Relaxed point defects in CsSnSe2Te (P-1)

Each is one defect in a periodic cell, named by the atoms that it adds and removes. Nearby atoms may have rearranged, and its site needn't be the most stable one. Unless it was free, the lattice is the bulk crystal's, which may come from another functional.

One Se vacancy (Cs12Se23Sn12Te12), relaxed in r2SCAN+rVV10:
59
Lattice="-10.8157 -7.717 0.2189 2.0649 16.7856 -6.4032 -17.1626 -12.2151 -12.6244" pbc="T T T"
Cs -18.75 -0.56 -17.894
Se -23.75 -3.934 -17.543
Se -16.644 2.49 -17.004
Te -25.901 -8.42 -16.564
Te -22.329 -0.793 -16.618
Sn -21.616 -3.385 -15.81
Sn -17.889 -4.328 -15.68
Sn -14.353 3.276 -15.711
Te -13.647 0.706 -14.864
Se -22.837 -10.174 -14.518
Se -19.331 -2.613 -14.451
Se -12.18 3.803 -13.974
Se -15.731 -3.829 -13.948
Cs -17.233 0.436 -13.671
Cs -20.791 -7.147 -13.63
Cs -24.396 -14.781 -13.534
Cs -17.201 -9.798 -11.491
Cs -13.663 -2.152 -11.534
Cs -10.331 5.741 -11.511
Se -15.314 2.451 -11.338
Se -22.285 -13.043 -11.176
Se -11.79 0.931 -10.826
Se -8.153 8.564 -10.722
Se -15.22 -6.567 -10.476
Te -17.307 -2.464 -10.352
Te -20.822 -9.868 -10.275
Te -13.906 5.205 -10.152
Sn -9.263 2.005 -9.931
Sn -5.852 9.436 -9.571
Sn -20.066 -12.438 -9.483
Sn -12.988 2.673 -9.449
Sn -12.747 -5.869 -9.294
Sn -16.27 -4.732 -9.081
Te -8.519 -0.542 -8.762
Te -5.016 6.894 -8.769
Te -12.149 -8.478 -8.505
Se -17.777 -11.653 -8.21
Se -10.752 3.325 -8.18
Se -14.017 -3.987 -8.038
Se -3.686 9.687 -7.727
Se -10.606 -5.36 -7.637
Se -7.145 2.311 -7.614
Cs -12.082 -0.852 -7.431
Cs -8.638 6.45 -7.389
Cs -15.802 -8.701 -7.282
Cs -8.713 -3.438 -5.235
Cs -5.138 4.098 -5.147
Se -10.146 0.719 -4.878
Se -13.748 -6.969 -4.838
Se -3.008 7.099 -4.374
Se -6.595 -0.609 -4.255
Te -12.301 -3.825 -3.936
Sn -11.587 -6.411 -3.14
Sn -7.98 1.22 -3.148
Sn -4.287 0.188 -2.979
Te -0.031 5.301 -2.246
Te -3.602 -2.389 -2.145
Se -9.269 -5.606 -1.899
Se -2.117 0.753 -1.288
